Relaxed crystal structures

MgMn2(PO4)2F2 (P-1), relaxed in r2SCAN+U:
{"group": "P-1", "cell": {"a": 5.084, "b": 5.345, "c": 7.204, "alpha": 109.44, "beta": 106.89, "gamma": 91.3}, "sites": [["Mg", "1a", 0, 0, 0], ["Mn", "1c", 0, 0.5, 0], ["Mn", "1f", 0.5, 0, 0.5], ["P", "2i", 0.3951, 0.5924, 0.745], ["O", "2i", 0.1919, 0.6776, 0.8738], ["O", "2i", 0.3037, 0.317, 0.0982], ["O", "2i", 0.341, 0.2888, 0.6483], ["O", "2i", 0.3483, 0.7459, 0.5985], ["F", "2i", 0.134, 0.8858, 0.2357]]}

Li4PbMnO6 (C2/c), relaxed in r2SCAN+U:
{"group": "C2/c", "cell": {"a": 5.235, "b": 9.131, "c": 9.857, "beta": 100.11}, "sites": [["Pb", "4e", 0, 0.425, 0.25], ["Mn", "4e", 0, 0.7559, 0.25], ["Li", "4e", 0, 0.0903, 0.25], ["Li", "4d", 0.25, 0.25, 0.5], ["Li", "8f", 0.2242, 0.1033, 1.0041], ["O", "8f", 0.1619, 0.2564, 0.1368], ["O", "8f", 0.1043, 0.6082, 0.1324], ["O", "8f", 0.1107, 0.9043, 0.1321]]}

Li4MnGeO6 (C2), relaxed in r2SCAN+U:
{"group": "C2", "cell": {"a": 4.937, "b": 8.535, "c": 5.024, "beta": 109.43}, "sites": [["Li", "2a", 0, 0.98, 0], ["Li", "2a", 0, 0.3131, 0], ["Li", "2a", 0, 0.6586, 0], ["Li", "2b", 0, 0.8183, 0.5], ["Ge", "2b", 0, 0.4852, 0.5], ["Mn", "2b", 0, 0.1508, 0.5], ["O", "4c", 0.2559, 0.9976, 0.7224], ["O", "4c", 0.2459, 0.1383, 0.277], ["O", "4c", 0.216, 0.3191, 0.7259]]}
